Relaxed structures from a DFT study of CHCHCHC adsorbed on Al-terminated RuAl(100)

They can include metastable forms and reference structures, such as a clean host or a free molecule. Learned potentials proposed many of the starting structures, and made any amorphous part.

A slab (Al48C4H3Ru36), relaxed in rev-vdW-DF2 with the first 48 atoms held:
91
Lattice="10.7907 0 0 -4.1503 9.9606 0 0 0 25" pbc="T T F"
Al 0 0 6
Al 4.15 0.83 6
Al 8.3 1.66 6
Al 1.66 2.49 6
Al 5.81 3.32 6
Al -0.83 4.15 6
Al 3.32 4.98 6
Al 7.471 5.81 6
Al 0.83 6.64 6
Al 4.98 7.471 6
Al -1.66 8.3 6
Al 2.49 9.131 6
Ru 2.075 0.415 7.496
Ru 6.225 1.245 7.496
Ru -0.415 2.075 7.496
Ru 3.735 2.905 7.496
Ru 7.886 3.735 7.496
Ru 1.245 4.565 7.496
Ru 5.395 5.395 7.496
Ru -1.245 6.225 7.496
Ru 2.905 7.056 7.496
Ru 7.055 7.886 7.496
Ru 0.415 8.716 7.496
Ru 4.565 9.546 7.496
Al 0 0 8.993
Al 4.15 0.83 8.993
Al 8.3 1.66 8.993
Al 1.66 2.49 8.993
Al 5.81 3.32 8.993
Al -0.83 4.15 8.993
Al 3.32 4.98 8.993
Al 7.471 5.81 8.993
Al 0.83 6.64 8.993
Al 4.98 7.471 8.993
Al -1.66 8.3 8.993
Al 2.49 9.131 8.993
Ru 2.075 0.415 10.489
Ru 6.225 1.245 10.489
Ru -0.415 2.075 10.489
Ru 3.735 2.905 10.489
Ru 7.886 3.735 10.489
Ru 1.245 4.565 10.489
Ru 5.395 5.395 10.489
Ru -1.245 6.225 10.489
Ru 2.905 7.056 10.489
Ru 7.055 7.886 10.489
Ru 0.415 8.716 10.489
Ru 4.565 9.546 10.489
Al 0.024 0.003 11.995
Al 4.128 0.828 11.998
Al 8.296 1.659 11.957
Al 1.668 2.48 11.983
Al 5.804 3.323 11.964
Al -0.828 4.164 11.965
Al 3.317 4.971 11.975
Al 7.474 5.811 11.964
Al 0.829 6.638 11.977
Al 4.977 7.471 11.962
Al -1.658 8.316 11.979
Al 2.491 9.124 11.965
Ru 6.223 1.245 13.482
Ru -0.421 2.082 13.479
Ru 3.729 2.891 13.541
Ru 7.884 3.745 13.52
Ru 1.243 4.56 13.547
Ru 5.397 5.396 13.514
Ru -1.246 6.228 13.538
Ru 2.909 7.046 13.529
Ru 7.061 7.892 13.502
Ru 0.413 8.726 13.534
Ru 4.568 9.545 13.52
Ru 2.101 0.426 13.612
Al 8.286 1.661 14.767
Al 5.806 3.305 14.776
Al -0.832 4.128 14.791
Al 3.333 4.96 14.794
Al 7.462 5.831 14.79
Al 0.831 6.66 14.793
Al 4.993 7.47 14.782
Al -1.669 8.301 14.829
Al 2.489 9.141 14.772
Al 1.636 2.483 14.861
Al 6.546 9.954 14.896
Al 4.235 0.841 15.005
C 1.547 0.418 15.829
C 4.349 0.912 16.964
C 1.927 0.566 17.158
H 5.298 1.081 17.495
C 3.233 0.796 17.732
H 1.119 0.474 17.902
H 3.265 0.863 18.829

A slab (Al48C4H3Ru36), relaxed in rev-vdW-DF2 with the first 48 atoms held:
91
Lattice="10.7907 0 0 -4.1503 9.9606 0 0 0 25" pbc="T T F"
Al 0 0 6
Al 4.15 0.83 6
Al 8.3 1.66 6
Al 1.66 2.49 6
Al 5.81 3.32 6
Al -0.83 4.15 6
Al 3.32 4.98 6
Al 7.471 5.81 6
Al 0.83 6.64 6
Al 4.98 7.471 6
Al -1.66 8.3 6
Al 2.49 9.131 6
Ru 2.075 0.415 7.496
Ru 6.225 1.245 7.496
Ru -0.415 2.075 7.496
Ru 3.735 2.905 7.496
Ru 7.886 3.735 7.496
Ru 1.245 4.565 7.496
Ru 5.395 5.395 7.496
Ru -1.245 6.225 7.496
Ru 2.905 7.056 7.496
Ru 7.055 7.886 7.496
Ru 0.415 8.716 7.496
Ru 4.565 9.546 7.496
Al 0 0 8.993
Al 4.15 0.83 8.993
Al 8.3 1.66 8.993
Al 1.66 2.49 8.993
Al 5.81 3.32 8.993
Al -0.83 4.15 8.993
Al 3.32 4.98 8.993
Al 7.471 5.81 8.993
Al 0.83 6.64 8.993
Al 4.98 7.471 8.993
Al -1.66 8.3 8.993
Al 2.49 9.131 8.993
Ru 2.075 0.415 10.489
Ru 6.225 1.245 10.489
Ru -0.415 2.075 10.489
Ru 3.735 2.905 10.489
Ru 7.886 3.735 10.489
Ru 1.245 4.565 10.489
Ru 5.395 5.395 10.489
Ru -1.245 6.225 10.489
Ru 2.905 7.056 10.489
Ru 7.055 7.886 10.489
Ru 0.415 8.716 10.489
Ru 4.565 9.546 10.489
Al 10.788 0.001 11.963
Al 4.151 0.847 11.979
Al 8.301 1.654 11.965
Al 1.685 2.492 11.995
Al 5.787 3.318 11.999
Al -0.836 4.149 11.957
Al 3.328 4.97 11.984
Al 7.464 5.813 11.964
Al 0.832 6.654 11.964
Al 4.977 7.461 11.975
Al -1.657 8.303 11.964
Al 2.489 9.129 11.977
Ru 2.081 0.423 13.507
Ru 6.224 1.256 13.533
Ru -0.412 2.076 13.519
Ru 7.882 3.735 13.483
Ru 1.238 4.573 13.475
Ru 5.389 5.381 13.54
Ru -1.247 6.236 13.521
Ru 2.903 7.05 13.548
Ru 7.058 7.886 13.514
Ru 0.414 8.716 13.533
Ru 4.569 9.537 13.529
Ru 3.76 2.919 13.62
Al 0.012 0 14.783
Al 4.146 0.825 14.824
Al 8.3 1.671 14.772
Al -0.844 4.152 14.766
Al 7.465 5.796 14.776
Al 0.828 6.618 14.79
Al 4.993 7.451 14.794
Al -1.668 8.32 14.789
Al 2.49 9.15 14.792
Al 1.563 2.485 14.897
Al 3.295 4.981 14.865
Al 5.895 3.329 15.007
C 3.196 2.949 15.829
C 5.998 3.445 16.965
C 3.568 3.137 17.154
H 6.944 3.624 17.498
C 4.874 3.376 17.728
H 2.757 3.07 17.896
H 4.898 3.489 18.821

A slab (Al48C4H3Ru36), relaxed in rev-vdW-DF2 with the first 48 atoms held:
91
Lattice="10.7907 0 0 -4.1503 9.9606 0 0 0 25" pbc="T T F"
Al 0 0 6
Al 4.15 0.83 6
Al 8.3 1.66 6
Al 1.66 2.49 6
Al 5.81 3.32 6
Al -0.83 4.15 6
Al 3.32 4.98 6
Al 7.471 5.81 6
Al 0.83 6.64 6
Al 4.98 7.471 6
Al -1.66 8.3 6
Al 2.49 9.131 6
Ru 2.075 0.415 7.496
Ru 6.225 1.245 7.496
Ru -0.415 2.075 7.496
Ru 3.735 2.905 7.496
Ru 7.886 3.735 7.496
Ru 1.245 4.565 7.496
Ru 5.395 5.395 7.496
Ru -1.245 6.225 7.496
Ru 2.905 7.056 7.496
Ru 7.055 7.886 7.496
Ru 0.415 8.716 7.496
Ru 4.565 9.546 7.496
Al 0 0 8.993
Al 4.15 0.83 8.993
Al 8.3 1.66 8.993
Al 1.66 2.49 8.993
Al 5.81 3.32 8.993
Al -0.83 4.15 8.993
Al 3.32 4.98 8.993
Al 7.471 5.81 8.993
Al 0.83 6.64 8.993
Al 4.98 7.471 8.993
Al -1.66 8.3 8.993
Al 2.49 9.131 8.993
Ru 2.075 0.415 10.489
Ru 6.225 1.245 10.489
Ru -0.415 2.075 10.489
Ru 3.735 2.905 10.489
Ru 7.886 3.735 10.489
Ru 1.245 4.565 10.489
Ru 5.395 5.395 10.489
Ru -1.245 6.225 10.489
Ru 2.905 7.056 10.489
Ru 7.055 7.886 10.489
Ru 0.415 8.716 10.489
Ru 4.565 9.546 10.489
Al 7.488 5.802 11.939
Al 4.964 7.476 11.95
Al -1.643 8.301 11.948
Al 10.781 0.007 11.951
Al 4.143 0.834 11.984
Al 8.282 1.671 11.957
Al 1.67 2.486 11.987
Al 5.799 3.318 11.973
Al -0.812 4.143 11.964
Al 3.329 4.975 11.984
Al 0.848 6.633 11.979
Al 2.464 9.139 11.961
Ru 2.07 0.39 13.496
Ru 6.182 1.271 13.517
Ru -0.449 2.092 13.528
Ru 5.441 5.407 13.474
Ru -1.216 6.213 13.452
Ru 2.871 7.075 13.534
Ru 7.06 7.879 13.485
Ru 4.529 9.563 13.499
Ru 7.909 3.745 13.551
Ru 1.315 4.516 13.561
Ru 0.41 8.669 13.594
Ru 3.642 2.968 13.836
Al 5.003 7.524 14.749
Al 6.594 9.916 14.749
Al 4.137 0.777 14.808
Al 8.274 1.657 14.789
Al 5.857 3.349 14.803
Al 7.521 5.831 14.76
Al -1.679 8.265 14.766
Al 2.476 9.158 14.798
Al -0.787 4.22 14.859
Al 3.588 5.297 14.928
Al 1.443 2.155 14.964
Al 0.792 6.545 15.002
C 2.278 3.902 15.248
C 1.906 3.706 16.612
C 0.239 5.575 16.697
C 0.806 4.419 17.221
H 2.55 3.122 17.286
H -0.54 6.01 17.343
H 0.473 4.029 18.192

A slab (Al48C4H3Ru36), relaxed in rev-vdW-DF2 with the first 48 atoms held:
91
Lattice="10.7907 0 0 -4.1503 9.9606 0 0 0 25" pbc="T T F"
Al 0 0 6
Al 4.15 0.83 6
Al 8.3 1.66 6
Al 1.66 2.49 6
Al 5.81 3.32 6
Al -0.83 4.15 6
Al 3.32 4.98 6
Al 7.471 5.81 6
Al 0.83 6.64 6
Al 4.98 7.471 6
Al -1.66 8.3 6
Al 2.49 9.131 6
Ru 2.075 0.415 7.496
Ru 6.225 1.245 7.496
Ru -0.415 2.075 7.496
Ru 3.735 2.905 7.496
Ru 7.886 3.735 7.496
Ru 1.245 4.565 7.496
Ru 5.395 5.395 7.496
Ru -1.245 6.225 7.496
Ru 2.905 7.056 7.496
Ru 7.055 7.886 7.496
Ru 0.415 8.716 7.496
Ru 4.565 9.546 7.496
Al 0 0 8.993
Al 4.15 0.83 8.993
Al 8.3 1.66 8.993
Al 1.66 2.49 8.993
Al 5.81 3.32 8.993
Al -0.83 4.15 8.993
Al 3.32 4.98 8.993
Al 7.471 5.81 8.993
Al 0.83 6.64 8.993
Al 4.98 7.471 8.993
Al -1.66 8.3 8.993
Al 2.49 9.131 8.993
Ru 2.075 0.415 10.489
Ru 6.225 1.245 10.489
Ru -0.415 2.075 10.489
Ru 3.735 2.905 10.489
Ru 7.886 3.735 10.489
Ru 1.245 4.565 10.489
Ru 5.395 5.395 10.489
Ru -1.245 6.225 10.489
Ru 2.905 7.056 10.489
Ru 7.055 7.886 10.489
Ru 0.415 8.716 10.489
Ru 4.565 9.546 10.489
Al 10.786 0 11.944
Al 8.281 1.668 11.946
Al 7.497 5.809 11.947
Al 4.971 7.476 11.95
Al -1.643 8.287 11.947
Al 4.144 0.837 11.976
Al 1.67 2.505 11.994
Al 5.782 3.32 11.97
Al -0.813 4.151 11.958
Al 3.32 4.97 12
Al 0.847 6.62 11.988
Al 2.471 9.139 11.956
Ru 2.076 0.383 13.484
Ru 6.183 1.27 13.513
Ru -0.448 2.074 13.506
Ru 7.884 3.736 13.514
Ru 5.444 5.411 13.487
Ru -1.199 6.214 13.502
Ru 2.89 7.075 13.515
Ru 7.069 7.88 13.488
Ru 4.541 9.572 13.492
Ru 0.419 8.682 13.551
Ru 1.314 4.533 13.668
Ru 3.638 2.964 13.828
Al 5.004 7.538 14.746
Al 4.144 0.765 14.798
Al 8.266 1.66 14.78
Al 5.846 3.347 14.796
Al -0.849 4.16 14.772
Al 7.524 5.829 14.765
Al -1.658 8.269 14.773
Al 2.484 9.144 14.778
Al 6.607 9.913 14.758
Al 1.468 2.178 14.905
Al 3.599 5.315 14.955
Al 0.827 6.622 15.031
C 2.318 3.896 15.324
C 2.467 4.202 16.703
C 0.908 6.159 16.962
H 3.176 3.592 17.281
C 1.669 5.141 17.472
H 0.393 6.757 17.728
H 1.754 5.002 18.559

A slab (Al48C4H3Ru36), relaxed in rev-vdW-DF2 with the first 48 atoms held:
91
Lattice="10.7907 0 0 -4.1503 9.9606 0 0 0 25" pbc="T T F"
Al 0 0 6
Al 4.15 0.83 6
Al 8.3 1.66 6
Al 1.66 2.49 6
Al 5.81 3.32 6
Al -0.83 4.15 6
Al 3.32 4.98 6
Al 7.471 5.81 6
Al 0.83 6.64 6
Al 4.98 7.471 6
Al -1.66 8.3 6
Al 2.49 9.131 6
Ru 2.075 0.415 7.496
Ru 6.225 1.245 7.496
Ru -0.415 2.075 7.496
Ru 3.735 2.905 7.496
Ru 7.886 3.735 7.496
Ru 1.245 4.565 7.496
Ru 5.395 5.395 7.496
Ru -1.245 6.225 7.496
Ru 2.905 7.056 7.496
Ru 7.055 7.886 7.496
Ru 0.415 8.716 7.496
Ru 4.565 9.546 7.496
Al 0 0 8.993
Al 4.15 0.83 8.993
Al 8.3 1.66 8.993
Al 1.66 2.49 8.993
Al 5.81 3.32 8.993
Al -0.83 4.15 8.993
Al 3.32 4.98 8.993
Al 7.471 5.81 8.993
Al 0.83 6.64 8.993
Al 4.98 7.471 8.993
Al -1.66 8.3 8.993
Al 2.49 9.131 8.993
Ru 2.075 0.415 10.489
Ru 6.225 1.245 10.489
Ru -0.415 2.075 10.489
Ru 3.735 2.905 10.489
Ru 7.886 3.735 10.489
Ru 1.245 4.565 10.489
Ru 5.395 5.395 10.489
Ru -1.245 6.225 10.489
Ru 2.905 7.056 10.489
Ru 7.055 7.886 10.489
Ru 0.415 8.716 10.489
Ru 4.565 9.546 10.489
Al 0.841 6.618 11.949
Al -1.687 8.306 11.948
Al 0.003 0.012 11.977
Al 4.152 0.855 11.989
Al 8.298 1.651 11.982
Al 1.666 2.482 11.982
Al 5.8 3.313 11.99
Al -0.836 4.143 11.967
Al 3.324 4.975 11.975
Al 7.469 5.804 11.958
Al 4.973 7.473 11.973
Al 2.506 9.144 11.98
Ru 0.392 8.7 13.403
Ru 6.242 1.264 13.532
Ru -0.427 2.075 13.546
Ru 7.874 3.717 13.511
Ru 1.253 4.566 13.514
Ru 5.402 5.385 13.525
Ru -1.245 6.228 13.518
Ru 2.897 7.063 13.541
Ru 7.054 7.903 13.497
Ru 2.098 0.414 13.575
Ru 3.756 2.892 13.567
Ru 4.552 9.555 13.552
Al 7.462 5.84 14.737
Al 10.778 0.002 14.797
Al 1.663 2.501 14.798
Al -0.826 4.154 14.76
Al 3.333 4.975 14.791
Al 0.822 6.662 14.772
Al 4.987 7.469 14.782
Al -1.643 8.294 14.783
Al 2.418 9.11 14.836
Al 4.171 0.771 14.927
Al 8.307 1.668 14.933
Al 5.798 3.318 14.98
C 5.893 0.767 15.844
C 7.217 3.333 16.36
H 7.697 4.229 16.785
C 6.777 0.987 16.916
C 7.629 2.115 17.024
H 6.841 0.244 17.728
H 8.386 2.134 17.816
